Relaxed surfaces of Ti2WB4 (Imm2)

Miller indices refer to the conventional cell with roughly a = 3.2 Å, b = 3.0 Å, c = 13.6 Å. A slab's termination, or an adsorbate's site, needn't be the most stable one. Unless it was free, the lattice is the bulk crystal's, which may come from another functional.

A (001) slab (8 B, 4 Ti and 2 W atoms), relaxed in r2SCAN with the first 6 atoms held:
14
Lattice="3.0557 0 0 0 3.1924 0 0 0 26.6341" pbc="T T F"
B 0 1.596 10.769
B 1.528 1.596 11.732
W 0 0 12.448
Ti 1.528 1.596 14.187
B 0 0 14.919
B 1.528 0 15.841
Ti 0 0 7.396
B 1.528 1.596 8.114
B 0 1.596 9.004
Ti 1.528 0 9.903
Ti 0 1.596 16.708
B 1.528 0 17.6
B 0 0 18.608
W 1.528 1.596 19.161

A (112) slab (20 B, 10 Ti and 5 W atoms), relaxed in r2SCAN with the first 9 atoms held:
35
Lattice="4.4191 0 0 -0.0966 7.1651 0 0 0 24.122" pbc="T T F"
B 0 4.776 10.452
B 0.097 1.064 11.57
W 2.306 1.745 11.791
B 3.363 5.313 11.786
Ti 1.153 6.153 12.058
Ti 0.097 3.399 12.326
B 3.363 6.973 12.324
B 2.306 4.096 12.552
B 2.403 0.384 13.67
B 4.344 2.53 7.432
W 2.109 3.071 7.727
B 3.205 6.669 7.656
Ti 1.053 0.391 7.909
B 3.263 1.18 7.91
Ti 4.313 4.761 8.095
B 2.123 5.468 8.255
B 2.222 1.735 9.478
W 0.001 2.43 9.718
B 1.051 5.996 9.656
Ti 3.261 6.839 9.978
B 1.151 0.49 10.207
Ti 2.205 4.077 10.204
W 0.199 1.065 13.898
B 1.255 4.639 13.914
Ti 3.463 5.476 14.137
Ti 2.41 2.717 14.421
B 1.25 6.303 14.434
B 0.193 3.429 14.685
W 2.513 0.395 15.91
B 0.219 6.888 15.936
B 3.56 3.972 16.121
Ti 1.375 4.803 16.219
B 3.517 5.676 16.447
Ti 0.3 2.022 16.569
B 2.498 2.632 16.648

A (110) slab (40 B, 20 Ti and 10 W atoms), relaxed in r2SCAN:
70
Lattice="4.4191 0 0 0 13.6332 0 0 0 25.7772" pbc="T T F"
B 3.398 6.06 7.464
Ti 1.097 6.898 7.493
B 3.386 7.727 7.509
Ti 0.068 4.298 8.415
B 2.301 5.038 8.381
B 2.273 8.718 8.39
Ti 2.287 11.078 8.423
B 0.094 1.97 8.479
B 0.089 11.663 8.532
W 2.284 2.582 8.613
W 0.083 9.354 8.601
B 3.443 0.85 9.351
B 3.452 12.727 9.444
Ti 1.238 0.002 9.523
B 1.234 5.947 9.572
B 1.239 7.69 9.623
Ti 3.441 6.838 9.655
B 2.404 11.828 10.643
B 2.417 1.808 10.661
W 0.191 2.55 10.684
Ti 2.394 4.278 10.655
B 0.181 5.003 10.679
B 0.186 8.638 10.728
W 2.393 9.351 10.707
Ti 0.183 11.086 10.689
B 1.342 0.854 11.73
B 1.345 12.746 11.741
Ti 3.559 13.625 11.726
B 3.548 5.929 11.808
Ti 1.326 6.812 11.831
B 3.543 7.673 11.826
B 0.294 1.819 12.869
W 2.501 2.54 12.868
Ti 0.291 4.27 12.894
B 2.493 5.007 12.896
B 2.496 8.636 12.908
W 0.289 9.357 12.909
Ti 2.498 11.087 12.883
B 0.297 11.823 12.881
Ti 1.463 13.629 13.946
B 3.666 0.857 13.951
B 1.445 5.93 14.036
B 1.447 7.67 14.047
B 3.661 12.745 13.97
Ti 3.65 6.809 14.051
B 2.603 1.821 15.049
W 0.396 2.535 15.07
Ti 2.607 4.269 15.089
B 0.385 5.011 15.135
B 0.373 8.624 15.116
W 2.598 9.366 15.093
Ti 0.396 11.094 15.122
B 2.609 11.82 15.098
Ti 3.767 0.021 16.122
B 1.551 0.874 16.155
B 1.556 12.763 16.205
B 3.756 5.911 16.334
Ti 1.551 6.818 16.254
B 3.766 7.666 16.426
W 2.706 2.537 17.177
B 2.7 4.847 17.245
W 0.505 9.399 17.164
B 2.695 8.787 17.298
B 0.516 1.902 17.387
Ti 0.503 4.261 17.354
Ti 2.721 11.115 17.362
B 0.488 11.854 17.397
Ti 1.692 0.081 18.284
B 3.823 0.91 18.268
B 3.811 12.876 18.313

A (105) slab (20 B, 10 Ti and 5 W atoms), relaxed in r2SCAN with the first 11 atoms held:
35
Lattice="3.0557 0 0 1.5278 10.4958 0 0 0 23.7802" pbc="T T F"
B 3.056 5.664 10.175
B 1.528 9.85 10.19
B 1.528 8.717 11.517
B 1.528 2.381 11.562
W 1.528 6.413 11.756
Ti 3.056 10.49 11.898
Ti 3.056 4.07 12.042
B 3.056 8.092 12.249
B 3.056 1.781 12.264
B 3.056 0.648 13.59
B 1.528 4.808 13.635
B 1.528 3.913 7.435
B 3.056 8.031 7.529
W 1.528 1.634 7.765
Ti 3.056 5.615 7.819
Ti 1.528 9.703 7.833
B 3.056 3.279 7.862
B 1.528 7.406 7.972
B 1.528 6.29 9.421
B 3.056 10.451 9.456
W 1.528 4.012 9.726
Ti 3.056 8.059 9.848
Ti 3.056 1.66 9.949
Ti 1.528 2.411 13.928
W 1.528 8.837 13.863
Ti 3.056 6.496 14.098
B 1.528 0.014 14.299
B 3.056 4.199 14.374
W 3.056 0.796 15.814
B 1.528 7.208 15.836
B 3.056 3.096 15.858
Ti 1.528 4.863 16.017
Ti 3.056 8.918 16.169
B 1.528 2.413 16.292
B 3.056 6.547 16.327

A (114) slab (24 B, 12 Ti and 6 W atoms), relaxed in r2SCAN with the first 14 atoms held:
42
Lattice="4.4191 0 0 2.0163 8.1214 0 0 0 24.9522" pbc="T T F"
Ti 4.322 4.799 11.102
B 3.169 6.788 11.076
B 2.113 5.413 11.5
B 2.21 1.539 11.621
Ti 5.379 7.529 11.555
B 1.153 0.131 12.024
W 4.419 2.139 12.01
B 5.476 5.588 12.928
Ti 2.21 3.599 12.955
B 4.419 4.213 13.353
Ti 3.266 6.329 13.408
B 0.097 0.339 13.474
W 2.306 0.939 13.863
B 5.476 7.052 13.877
Ti 4.098 7.2 7.428
B 1.006 1.027 7.453
B 6.361 7.91 7.815
Ti 3.173 1.825 7.923
B 2.079 3.966 8.01
B 0.969 2.598 8.116
W 4.246 4.51 8.421
Ti 2.032 6.009 9.156
B 5.278 8.006 9.206
B 4.226 6.618 9.617
Ti 1.062 0.627 9.735
B 4.336 2.744 9.775
B 3.265 1.346 10.166
W 2.116 3.332 10.203
Ti 4.529 2.393 14.773
B 3.377 4.367 14.781
B 2.311 2.999 15.211
Ti 5.577 5.114 15.216
B 4.407 7.263 15.328
B 3.367 5.832 15.707
W 2.192 7.852 15.786
Ti 2.415 1.199 16.654
B 1.265 3.167 16.753
B 4.579 1.814 16.933
Ti 3.506 3.91 17.045
B 2.354 5.978 17.185
W 4.582 6.561 17.406
B 1.237 4.708 17.514

A (107) slab (28 B, 14 Ti and 7 W atoms), relaxed in r2SCAN with the first 17 atoms held:
49
Lattice="3.0557 0 0 1.5278 13.0885 0 0 0 26.1518" pbc="T T F"
B 1.528 5.822 11.309
Ti 3.056 7.634 11.405
B 1.528 9.456 11.483
W 1.528 3.585 11.911
B 3.056 5.321 12.131
B 3.056 12.662 12.358
Ti 3.056 1.317 12.564
B 1.528 8.547 12.972
Ti 3.056 10.359 13.068
B 1.528 12.181 13.146
W 1.528 6.311 13.574
B 3.056 8.046 13.794
B 1.528 2.298 14.02
Ti 3.056 4.042 14.227
B 1.528 11.273 14.635
Ti 3.056 13.084 14.73
B 3.056 1.818 14.808
B 3.056 4.522 7.469
Ti 1.528 6.151 7.602
B 1.528 0.44 8.01
B 1.528 3.967 8.01
Ti 3.056 2.178 8.134
B 1.528 12.957 8.504
W 3.056 11.334 8.736
B 3.056 7.17 9.055
Ti 1.528 8.982 9.195
B 1.528 3.092 9.62
Ti 3.056 4.902 9.778
B 1.528 6.715 9.8
W 1.528 0.891 10.268
B 3.056 2.591 10.443
B 3.056 9.941 10.675
Ti 1.528 11.694 10.887
W 1.528 9.033 15.257
B 3.056 10.77 15.445
B 1.528 5.036 15.717
Ti 3.056 6.776 15.879
B 3.056 0.917 16.31
Ti 1.528 2.716 16.361
B 3.056 4.55 16.509
W 1.528 11.724 16.84
B 1.528 0.376 17.133
B 1.528 7.742 17.487
Ti 3.056 9.505 17.535
Ti 1.528 5.465 18.036
B 3.056 3.662 18.114
B 3.056 7.175 18.076
W 3.056 1.484 18.454
B 1.528 3.094 18.691
